Relaxed structures from a DFT study of HMe-amd adsorbed on Sc/Si-terminated ScSi(010) (axes c < a < b)

They can include metastable forms and reference structures, such as a clean host or a free molecule. Learned potentials proposed many of the starting structures, and made any amorphous part.

A slab (C4H10N2Sc32Si32), relaxed in rev-vdW-DF2 with the first 32 atoms held:
80
Lattice="10.8048 0 0 -0.896 10.7675 0 0 0 25" pbc="T T F"
Sc 0.619 0.673 6
Sc 6.022 0.673 6
Sc 3.096 3.365 6
Sc 8.499 3.365 6
Sc 0.171 6.057 6
Sc 5.574 6.057 6
Sc 2.648 8.749 6
Sc 8.051 8.749 6
Si 3.321 0.673 6.562
Si 8.723 0.673 6.562
Si 0.395 3.365 6.562
Si 5.798 3.365 6.562
Si 2.873 6.057 6.562
Si 8.275 6.057 6.562
Si -0.053 8.749 6.562
Si 5.35 8.749 6.562
Si 4.559 2.019 8.182
Si 9.961 2.019 8.182
Si 1.634 4.711 8.182
Si 7.036 4.711 8.182
Si 4.111 7.403 8.182
Si 9.514 7.403 8.182
Si 1.186 10.095 8.182
Si 6.588 10.095 8.182
Sc 1.858 2.019 8.744
Sc 7.26 2.019 8.744
Sc 4.335 4.711 8.744
Sc 9.738 4.711 8.744
Sc 1.41 7.403 8.744
Sc 6.812 7.403 8.744
Sc 3.887 10.095 8.744
Sc 9.289 10.095 8.744
Sc 9.95 2.032 10.925
Sc 1.631 4.708 10.937
Sc 7.035 4.712 10.938
Sc 4.122 7.393 10.917
Sc 1.185 10.09 10.948
Sc 6.588 10.097 10.931
Sc 4.549 2.011 10.953
Sc 9.524 7.414 10.957
Si 1.858 2.022 11.506
Si 7.239 2.019 11.499
Si 4.332 4.694 11.503
Si 9.738 4.73 11.507
Si 1.412 7.396 11.493
Si 6.83 7.407 11.504
Si 3.892 10.093 11.492
Si 9.287 10.092 11.504
Si 2.696 8.706 13.048
Si 0.565 0.72 13.066
Si 5.979 0.667 13.159
Si 3.091 3.337 13.163
Si 8.485 3.377 13.162
Si 5.583 6.047 13.159
Si 0.177 6.098 13.176
Si 8.073 8.757 13.168
Sc 8.687 0.689 13.556
Sc 0.378 3.388 13.582
Sc 5.789 3.356 13.596
Sc 2.887 6.046 13.567
Sc 8.278 6.066 13.595
Sc 5.364 8.738 13.566
Sc 0.08 8.891 13.846
Sc 3.166 0.503 13.939
C 1.268 9.842 15.698
H -0.569 10.72 15.702
N 2.814 0.322 15.902
N -0.211 9.781 15.915
H 1.439 7.671 16.038
H 2.971 8.581 16.081
C 1.908 8.626 16.359
H 8.915 9.377 17.106
C 2.983 0.831 17.246
H 3.544 1.778 17.213
C 10.01 9.284 17.171
H -0.56 8.22 17.308
H 1.842 8.647 17.464
H 2.014 1.045 17.745
H 3.543 0.135 17.903
H -0.439 9.837 18.058

A slab (C4H10N2Sc32Si32), relaxed in rev-vdW-DF2 with the first 32 atoms held:
80
Lattice="10.8048 0 0 -0.896 10.7675 0 0 0 25" pbc="T T F"
Sc 0.619 0.673 6
Sc 6.022 0.673 6
Sc 3.096 3.365 6
Sc 8.499 3.365 6
Sc 0.171 6.057 6
Sc 5.574 6.057 6
Sc 2.648 8.749 6
Sc 8.051 8.749 6
Si 3.321 0.673 6.562
Si 8.723 0.673 6.562
Si 0.395 3.365 6.562
Si 5.798 3.365 6.562
Si 2.873 6.057 6.562
Si 8.275 6.057 6.562
Si -0.053 8.749 6.562
Si 5.35 8.749 6.562
Si 4.559 2.019 8.182
Si 9.961 2.019 8.182
Si 1.634 4.711 8.182
Si 7.036 4.711 8.182
Si 4.111 7.403 8.182
Si 9.514 7.403 8.182
Si 1.186 10.095 8.182
Si 6.588 10.095 8.182
Sc 1.858 2.019 8.744
Sc 7.26 2.019 8.744
Sc 4.335 4.711 8.744
Sc 9.738 4.711 8.744
Sc 1.41 7.403 8.744
Sc 6.812 7.403 8.744
Sc 3.887 10.095 8.744
Sc 9.289 10.095 8.744
Sc 4.561 2.022 10.941
Sc 9.961 2.02 10.936
Sc 1.636 4.711 10.941
Sc 7.038 4.714 10.935
Sc 4.115 7.403 10.935
Sc 9.515 7.399 10.941
Sc 1.184 10.094 10.949
Sc 6.584 10.095 10.938
Si 1.865 2.022 11.505
Si 7.255 2.018 11.491
Si 4.334 4.707 11.495
Si 9.741 4.712 11.494
Si 1.417 7.404 11.497
Si 6.818 7.406 11.495
Si 3.879 10.096 11.502
Si 9.286 10.091 11.489
Si 0.594 0.695 13.107
Si 2.666 8.732 13.138
Si 6.011 0.672 13.151
Si 3.096 3.363 13.171
Si 8.496 3.37 13.154
Si 0.175 6.058 13.165
Si 5.578 6.057 13.154
Si 8.059 8.755 13.163
Sc 8.707 0.683 13.561
Sc 0.387 3.371 13.577
Sc 5.802 3.37 13.568
Sc 2.882 6.057 13.572
Sc 8.277 6.057 13.572
Sc -0.03 8.748 13.616
Sc 5.358 8.745 13.565
Sc 3.292 0.659 13.698
H -0.086 10.497 15.365
N 0.223 9.645 15.898
N 2.266 10.757 15.911
H 4.885 1.168 16.099
H 9.011 9.205 16.183
C 1.484 9.875 16.464
H 4.252 10.245 16.535
C 4.418 0.306 16.595
C 9.947 9.12 16.754
H 10.105 8.055 16.975
H 1.425 8.035 17.564
H 4.254 0.564 17.656
C 1.847 9.044 17.659
H 9.849 9.681 17.699
H 2.933 8.957 17.76
H 1.451 9.482 18.591

A slab (C4H10N2Sc32Si32), relaxed in rev-vdW-DF2 with the first 32 atoms held:
80
Lattice="10.8048 0 0 -0.896 10.7675 0 0 0 25" pbc="T T F"
Sc 0.619 0.673 6
Sc 6.022 0.673 6
Sc 3.096 3.365 6
Sc 8.499 3.365 6
Sc 0.171 6.057 6
Sc 5.574 6.057 6
Sc 2.648 8.749 6
Sc 8.051 8.749 6
Si 3.321 0.673 6.562
Si 8.723 0.673 6.562
Si 0.395 3.365 6.562
Si 5.798 3.365 6.562
Si 2.873 6.057 6.562
Si 8.275 6.057 6.562
Si -0.053 8.749 6.562
Si 5.35 8.749 6.562
Si 4.559 2.019 8.182
Si 9.961 2.019 8.182
Si 1.634 4.711 8.182
Si 7.036 4.711 8.182
Si 4.111 7.403 8.182
Si 9.514 7.403 8.182
Si 1.186 10.095 8.182
Si 6.588 10.095 8.182
Sc 1.858 2.019 8.744
Sc 7.26 2.019 8.744
Sc 4.335 4.711 8.744
Sc 9.738 4.711 8.744
Sc 1.41 7.403 8.744
Sc 6.812 7.403 8.744
Sc 3.887 10.095 8.744
Sc 9.289 10.095 8.744
Sc 9.971 2.015 10.926
Sc 1.621 4.708 10.933
Sc 7.029 4.707 10.948
Sc 4.094 7.417 10.914
Sc 1.194 10.094 10.939
Sc 6.59 10.095 10.934
Sc 4.57 2.024 10.956
Sc 9.505 7.392 10.952
Si 1.875 2.019 11.5
Si 7.261 2.013 11.503
Si 4.324 4.714 11.481
Si 9.733 4.713 11.508
Si 1.392 7.397 11.506
Si 6.806 7.405 11.505
Si 3.895 10.107 11.514
Si 9.291 10.079 11.492
Si 5.489 6.1 13.044
Si 8.551 3.32 13.075
Si 8.054 8.733 13.138
Si 0.631 0.66 13.158
Si 6.03 0.702 13.187
Si 3.124 3.374 13.166
Si 0.135 6.049 13.17
Si 2.643 8.758 13.168
Sc 3.326 0.682 13.594
Sc 8.742 0.655 13.565
Sc 0.418 3.349 13.569
Sc 2.847 6.066 13.566
Sc -0.059 8.74 13.587
Sc 5.35 8.749 13.599
Sc 5.896 3.528 13.789
Sc 8.099 5.928 13.909
N 6.712 4.629 15.397
C 6.988 5.973 15.819
H 6.696 2.566 15.922
H 8.539 8.158 16.148
N 8.427 6.064 16.151
C 7.055 3.543 16.322
H 5.004 6.583 16.305
H 8.147 3.389 16.479
H 8.782 5.26 16.69
C 8.908 7.311 16.748
H 10.01 7.316 16.732
C 6.002 6.591 16.775
H 6.252 7.636 17.024
H 6.569 3.667 17.308
H 5.913 6.036 17.735
H 8.571 7.449 17.791

A slab (C4H10N2Sc32Si32), relaxed in rev-vdW-DF2 with the first 32 atoms held:
80
Lattice="10.8048 0 0 -0.896 10.7675 0 0 0 25" pbc="T T F"
Sc 0.619 0.673 6
Sc 6.022 0.673 6
Sc 3.096 3.365 6
Sc 8.499 3.365 6
Sc 0.171 6.057 6
Sc 5.574 6.057 6
Sc 2.648 8.749 6
Sc 8.051 8.749 6
Si 3.321 0.673 6.562
Si 8.723 0.673 6.562
Si 0.395 3.365 6.562
Si 5.798 3.365 6.562
Si 2.873 6.057 6.562
Si 8.275 6.057 6.562
Si -0.053 8.749 6.562
Si 5.35 8.749 6.562
Si 4.559 2.019 8.182
Si 9.961 2.019 8.182
Si 1.634 4.711 8.182
Si 7.036 4.711 8.182
Si 4.111 7.403 8.182
Si 9.514 7.403 8.182
Si 1.186 10.095 8.182
Si 6.588 10.095 8.182
Sc 1.858 2.019 8.744
Sc 7.26 2.019 8.744
Sc 4.335 4.711 8.744
Sc 9.738 4.711 8.744
Sc 1.41 7.403 8.744
Sc 6.812 7.403 8.744
Sc 3.887 10.095 8.744
Sc 9.289 10.095 8.744
Sc 4.56 2.021 10.941
Sc 9.96 2.02 10.936
Sc 1.635 4.711 10.941
Sc 7.037 4.714 10.935
Sc 4.114 7.403 10.935
Sc 9.514 7.398 10.941
Sc 1.183 10.094 10.949
Sc 6.583 10.095 10.938
Si 1.865 2.022 11.505
Si 7.254 2.018 11.491
Si 4.333 4.707 11.495
Si 9.741 4.712 11.494
Si 1.416 7.404 11.497
Si 6.817 7.406 11.495
Si 3.877 10.096 11.503
Si 9.285 10.091 11.489
Si 0.593 0.695 13.106
Si 2.665 8.732 13.14
Si 6.01 0.672 13.151
Si 3.096 3.363 13.171
Si 8.495 3.37 13.154
Si 0.175 6.058 13.165
Si 5.577 6.057 13.154
Si 8.058 8.755 13.163
Sc 8.706 0.683 13.56
Sc 0.386 3.37 13.577
Sc 5.801 3.37 13.569
Sc 2.881 6.057 13.572
Sc 8.276 6.057 13.572
Sc -0.032 8.747 13.615
Sc 5.357 8.745 13.565
Sc 3.291 0.659 13.699
H -0.091 10.503 15.357
N 0.208 9.651 15.895
N 2.257 10.752 15.911
H 4.896 1.135 16.101
H 8.988 9.259 16.186
C 1.47 9.873 16.462
H 4.23 10.21 16.55
C 4.41 0.284 16.599
C 9.925 9.14 16.749
H 10.054 8.068 16.951
H 4.246 0.549 17.658
H 1.303 8.093 17.661
H 2.914 8.848 17.673
C 1.836 9.051 17.662
H 9.848 9.688 17.704
H 1.585 9.575 18.6

A slab (C4H10N2Sc32Si32), relaxed in rev-vdW-DF2 with the first 32 atoms held:
80
Lattice="10.8048 0 0 -0.896 10.7675 0 0 0 25" pbc="T T F"
Sc 0.619 0.673 6
Sc 6.022 0.673 6
Sc 3.096 3.365 6
Sc 8.499 3.365 6
Sc 0.171 6.057 6
Sc 5.574 6.057 6
Sc 2.648 8.749 6
Sc 8.051 8.749 6
Si 3.321 0.673 6.562
Si 8.723 0.673 6.562
Si 0.395 3.365 6.562
Si 5.798 3.365 6.562
Si 2.873 6.057 6.562
Si 8.275 6.057 6.562
Si -0.053 8.749 6.562
Si 5.35 8.749 6.562
Si 4.559 2.019 8.182
Si 9.961 2.019 8.182
Si 1.634 4.711 8.182
Si 7.036 4.711 8.182
Si 4.111 7.403 8.182
Si 9.514 7.403 8.182
Si 1.186 10.095 8.182
Si 6.588 10.095 8.182
Sc 1.858 2.019 8.744
Sc 7.26 2.019 8.744
Sc 4.335 4.711 8.744
Sc 9.738 4.711 8.744
Sc 1.41 7.403 8.744
Sc 6.812 7.403 8.744
Sc 3.887 10.095 8.744
Sc 9.289 10.095 8.744
Sc 4.557 2.018 10.947
Sc 9.963 2.018 10.936
Sc 1.625 4.721 10.918
Sc 4.113 7.4 10.934
Sc 9.513 7.404 10.939
Sc 6.602 10.082 10.923
Sc 7.029 4.702 10.956
Sc 1.196 10.107 10.957
Si 1.856 2.021 11.495
Si 7.265 2.02 11.501
Si 4.335 4.715 11.495
Si 9.721 4.709 11.501
Si 1.413 7.42 11.502
Si 6.811 7.383 11.508
Si 3.885 10.089 11.495
Si 9.308 10.097 11.507
Si 6.069 0.621 13.049
Si 3.055 3.409 13.055
Si 0.665 0.683 13.177
Si 8.472 3.358 13.16
Si 5.569 6.01 13.172
Si 0.16 6.067 13.159
Si 8.063 8.738 13.168
Si 2.656 8.773 13.164
Sc 8.752 0.664 13.571
Sc 0.383 3.38 13.565
Sc 8.269 6.046 13.598
Sc 2.858 6.072 13.565
Sc 5.362 8.724 13.573
Sc -0.042 8.755 13.594
Sc 3.469 0.814 13.836
Sc 5.651 3.162 13.941
C 4.311 2.077 15.706
N 5.56 2.698 15.906
H 6.244 0.301 15.953
N 4.175 0.563 15.979
H 2.151 2.279 16.069
H 4.398 9.539 16.089
H 3.074 3.79 16.196
C 3.114 2.712 16.409
C 4.47 10.597 16.412
H 3.425 0.411 16.66
C 5.994 3.05 17.244
H 6.985 3.528 17.191
H 3.157 2.575 17.51
H 4.596 10.609 17.508
H 5.309 3.763 17.747
H 6.088 2.168 17.912
